Relaxed point defects in Mg2Si2AsP3 (C2)

Each is one defect in a periodic cell, named by the atoms that it adds and removes. Nearby atoms may have rearranged, and its site needn't be the most stable one. Unless it was free, the lattice is the bulk crystal's, which may come from another functional.

One Mg vacancy (As8Mg15P24Si16, net moment 2 μB), relaxed in r2SCAN:
63
Lattice="-5.5859 0 10.1397 -17.3567 0 10.1412 13.9647 -11.5035 -25.3493" pbc="T T T"
P 7.453 -10.027 -18.807
Si 5.728 -11.429 -18.342
Si 2.055 -11.446 -17.214
Si 7.975 -8.568 -17.162
Mg -1.491 -11.493 -15.84
Mg 6.537 -11.423 -14.522
P 4.596 -9.997 -13.714
Si 2.896 -11.428 -13.279
P 1.059 -10.259 -12.661
Si 5.188 -8.542 -12.091
Si -0.803 -11.41 -12.046
P -2.613 -10.109 -11.656
P 3.472 -7.133 -11.619
Mg 1.572 -8.632 -10.791
As -6.17 -9.806 -10.109
As -0.319 -6.958 -10.145
Mg -2.223 -8.706 -9.562
Mg 3.704 -5.752 -9.492
Si -5.702 -8.535 -8.164
Si 0.126 -5.701 -8.204
P -1.686 -10.247 -7.616
P 0.693 -7.145 -6.563
P -5.179 -9.994 -6.538
Mg -1.211 -8.632 -5.729
As -8.942 -9.79 -5.075
As -3.069 -6.932 -5.055
Mg -4.95 -8.615 -4.398
Mg 0.917 -5.744 -4.429
P -6.845 -7.123 -3.578
P -0.963 -4.244 -3.557
Si -8.518 -8.571 -3.109
Si -2.665 -5.658 -3.126
P -10.351 -7.365 -2.545
P -4.498 -4.468 -2.545
Si -6.306 -5.672 -1.933
Si -0.429 -2.785 -1.91
P -7.995 -4.247 -1.479
Mg -9.89 -5.742 -0.648
Mg -4.008 -2.856 -0.642
As -0.021 -4.05 0.026
Mg -7.732 -2.87 0.657
P -9.615 -7.118 1.492
P -3.766 -4.265 1.484
P -13.15 -7.382 2.514
P -7.262 -4.499 2.549
P -1.388 -1.666 2.472
Si -9.081 -5.676 3.151
Si -3.22 -2.82 3.152
P -10.778 -4.263 3.617
P -4.915 -1.388 3.565
Mg -12.689 -5.748 4.425
Mg -6.809 -2.864 4.437
As -14.555 -4.053 5.097
As -8.683 -1.187 5.081
Mg -10.647 -2.776 5.721
Mg -4.612 -0.074 5.722
P -12.571 -1.248 6.413
Si -14.097 -2.766 7.024
P -15.948 -1.635 7.645
P -7.696 -1.351 8.689
As -11.477 -1.168 10.111
P -15.213 -1.384 11.647
Si -16.871 -2.82 12.111
